Relaxed structures: I-42d MgGeAs2(001) on P63/mmc AgAlO2(10-10)

2 cells of MgGeAs2(001) on 2 of AgAlO2(10-10), with [010] along [1-210]; the film is strained by +2.8% and −3.5% in the plane and +0.7% along its normal. The learned potential PET-MAD placed the film on the substrate, for up to three pairs of terminations. DFT then relaxed up to 6 Å on each side of the interface, with the rest of the substrate held and the rest of the film rigid, and the same atoms of each slab alone.

The interface (32 Ag, 32 Al, 32 As, 16 Ge, 16 Mg and 64 O atoms), relaxed in r2SCAN+rVV10:
192
Lattice="5.7384 0 0 0 12.2236 0 0 0 56" pbc="T T F"
Ag 0.002 3.053 6.887
Ag 2.872 3.053 6.887
O 2.868 0.948 7.068
O 5.737 0.948 7.068
O 2.867 5.158 7.068
O 5.737 5.158 7.068
Al 1.434 0.211 7.905
Al 4.303 0.211 7.905
Al 1.434 5.895 7.904
Al 4.303 5.895 7.904
O 2.868 7.041 8.607
O 5.737 7.041 8.607
Ag 0.001 9.167 8.608
Ag 2.87 9.167 8.608
O 2.868 11.29 8.608
O 5.737 11.29 8.608
Ag 1.435 3.055 9.484
Ag 4.304 3.055 9.484
O 1.435 0.957 9.593
O 4.304 0.957 9.593
O 1.434 5.152 9.593
O 4.303 5.152 9.593
Al 0 6.134 10.357
Al 2.869 6.134 10.357
Al 0 12.2 10.357
Al 2.869 12.2 10.357
Ag 1.436 9.167 11.144
Ag 4.305 9.167 11.144
O 1.435 7.079 11.173
O 4.304 7.079 11.173
O 1.434 11.254 11.173
O 4.303 11.254 11.173
O 0 0.942 12.014
O 2.869 0.942 12.014
Ag 0.001 3.056 11.99
Ag 2.87 3.056 11.99
O 0 5.169 12.014
O 2.869 5.169 12.014
Al 1.435 0 12.835
Al 4.304 0 12.835
Al 1.435 6.112 12.835
Al 4.304 6.112 12.835
O 0 7.065 13.664
O 2.869 7.065 13.664
Ag 0 9.168 13.664
Ag 2.869 9.168 13.664
O 0 11.27 13.664
O 2.869 11.27 13.664
O 1.435 0.954 14.492
O 4.304 0.954 14.492
Ag 1.435 3.056 14.492
Ag 4.304 3.056 14.492
O 1.435 5.158 14.492
O 4.304 5.158 14.492
Al 0 0 15.32
Al 2.869 0 15.32
Al 0 6.112 15.32
Al 2.869 6.112 15.32
O 1.435 7.065 16.148
O 4.304 7.065 16.148
Ag 1.435 9.168 16.148
Ag 4.304 9.168 16.148
O 1.435 11.27 16.148
O 4.304 11.27 16.148
O 0 0.954 16.977
O 2.869 0.954 16.977
Ag 0 3.056 16.977
Ag 2.869 3.056 16.977
O 0 5.158 16.977
O 2.869 5.158 16.977
Al 1.435 0 17.805
Al 4.304 0 17.805
Al 1.435 6.112 17.805
Al 4.304 6.112 17.805
O 0 7.065 18.633
O 2.869 7.065 18.633
Ag 0 9.168 18.633
Ag 2.869 9.168 18.633
O 0 11.27 18.633
O 2.869 11.27 18.633
O 1.435 0.954 19.461
O 4.304 0.954 19.461
Ag 1.435 3.056 19.461
Ag 4.304 3.056 19.461
O 1.435 5.158 19.461
O 4.304 5.158 19.461
Al 0 0 20.29
Al 2.869 0 20.29
Al 0 6.112 20.29
Al 2.869 6.112 20.29
O 1.443 7.077 21.129
O 4.307 7.079 21.128
O 1.429 11.255 21.134
O 4.3 11.259 21.126
Ag 1.43 9.167 21.196
Ag 4.311 9.169 21.193
O 2.854 0.936 21.925
O 5.736 0.947 21.921
O 0.008 5.171 21.936
O 2.881 5.185 21.941
Ag 0.007 3.059 21.983
Ag 2.862 3.059 22
Al 4.292 0.015 22.731
Al 1.454 6.113 22.749
Al 1.422 0.007 22.75
Al 4.311 6.115 22.75
O 0.014 7.064 23.616
O 2.893 7.081 23.698
O 2.863 11.277 23.673
O 5.709 11.313 23.656
Ag 2.886 9.181 23.786
Ag 5.723 9.193 23.9
O 1.433 1.015 24.346
O 4.269 1.052 24.282
O 1.475 5.125 24.341
O 4.309 5.117 24.362
Ag 4.31 3.08 24.516
Ag 1.436 3.074 24.59
Al 0.03 6.046 25.139
Al 2.855 0.103 25.205
Al 5.681 0.163 25.166
Al 2.908 6.058 25.284
Ag 1.506 8.655 26.238
O 1.367 11.864 26.23
O 1.405 6.451 26.322
O 4.41 6.498 26.306
O 4.267 12.06 26.313
Ag 4.564 8.918 26.826
As 0.694 3.356 27.301
As 0.816 10.661 27.581
Mg 5.598 6.041 27.886
Mg 4.533 0.335 28.169
Ge 2.852 2.756 28.344
Ge 2.669 9.303 28.517
As 0.497 2.089 29.396
As 3.656 4.82 29.473
As 0.728 8.117 29.532
As 3.581 10.942 29.977
Mg 2.166 0.623 30.941
Mg 2.285 6.531 30.927
Ge 5.083 3.617 31.011
Ge 5.228 9.594 31.088
As 3.819 2.023 32.379
As 0.738 5.042 32.408
As 3.827 8.079 32.396
As 0.777 11.206 32.405
Ge 5.121 0.441 33.78
Mg 2.252 3.499 33.808
Ge 5.121 6.553 33.78
Mg 2.252 9.611 33.808
As 0.82 1.803 35.182
As 3.683 5.194 35.183
As 0.82 7.915 35.182
As 3.683 11.306 35.183
Ge 2.251 0.442 36.593
Mg 5.118 3.497 36.552
Ge 2.251 6.553 36.593
Mg 5.118 9.609 36.552
As 3.564 1.971 37.97
As 0.935 5.023 37.968
As 3.564 8.083 37.97
As 0.935 11.134 37.968
Mg 5.121 0.443 39.381
Ge 2.252 3.497 39.353
Mg 5.121 6.555 39.381
Ge 2.252 9.609 39.353
As 0.814 2.138 40.756
As 3.689 4.859 40.755
As 0.814 8.25 40.756
As 3.689 10.971 40.755
Mg 2.249 0.441 42.125
Mg 2.249 6.553 42.125
Ge 5.12 3.498 42.166
Ge 5.12 9.609 42.166
As 3.805 1.967 43.541
As 0.695 5.027 43.542
As 3.805 8.079 43.541
As 0.695 11.139 43.542
Ge 5.111 0.404 44.883
Ge 5.111 6.516 44.883
Mg 2.289 3.571 45.009
Mg 2.289 9.683 45.009
As 0.786 1.804 46.244
As 0.786 7.916 46.244
As 3.821 5.171 46.491
As 3.821 11.283 46.491
Ge 2.613 0.917 47.497
Ge 2.613 7.029 47.497
Mg 5.076 3.179 47.906
Mg 5.076 9.29 47.906
As 2.903 2.496 49.115
As 2.903 8.608 49.115

The strained slab of I-42d MgGeAs2(001) alone (32 As, 16 Ge and 16 Mg atoms), relaxed in r2SCAN+rVV10:
64
Lattice="5.7384 0 0 0 12.2236 0 0 0 35.84" pbc="T T F"
As 0.763 3.368 7.05
As 0.762 9.482 7.048
Ge 2.873 2.607 8.089
Ge 2.872 8.72 8.086
Mg 5.619 5.59 8.249
Mg 5.617 11.704 8.249
As 0.476 2.041 9.077
As 0.477 8.152 9.074
As 3.487 4.643 9.358
As 3.486 10.754 9.358
Mg 2.341 0.604 10.448
Mg 2.342 6.717 10.447
Ge 5.093 3.533 10.783
Ge 5.094 9.644 10.781
As 0.791 5.122 11.995
As 0.79 11.233 11.995
As 3.802 1.971 12.102
As 3.803 8.084 12.102
Ge 5.12 0.438 13.438
Ge 5.12 6.55 13.438
Mg 2.252 3.496 13.466
Mg 2.252 9.608 13.466
As 0.82 1.8 14.84
As 3.682 5.191 14.841
As 0.82 7.912 14.84
As 3.682 11.303 14.841
Mg 5.118 3.494 16.21
Mg 5.118 9.606 16.21
Ge 2.25 0.439 16.251
Ge 2.25 6.551 16.251
As 3.564 1.968 17.628
As 0.935 5.02 17.626
As 3.564 8.08 17.628
As 0.935 11.131 17.626
Mg 5.121 0.441 19.039
Ge 2.251 3.494 19.011
Mg 5.121 6.552 19.039
Ge 2.251 9.606 19.011
As 0.813 2.135 20.414
As 3.689 4.856 20.413
As 0.813 8.247 20.414
As 3.689 10.968 20.413
Mg 2.248 0.438 21.783
Ge 5.119 3.495 21.824
Mg 2.248 6.55 21.783
Ge 5.119 9.607 21.824
As 3.804 1.964 23.199
As 0.695 5.024 23.201
As 3.804 8.076 23.199
As 0.695 11.136 23.201
Ge 5.111 0.401 24.541
Ge 5.111 6.513 24.541
Mg 2.289 3.568 24.667
Mg 2.289 9.68 24.667
As 0.785 1.801 25.902
As 0.785 7.913 25.902
As 3.82 5.168 26.149
As 3.82 11.28 26.149
Ge 2.612 0.914 27.155
Ge 2.612 7.026 27.155
Mg 5.076 3.176 27.564
Mg 5.076 9.288 27.564
As 2.902 2.493 28.773
As 2.902 8.605 28.773
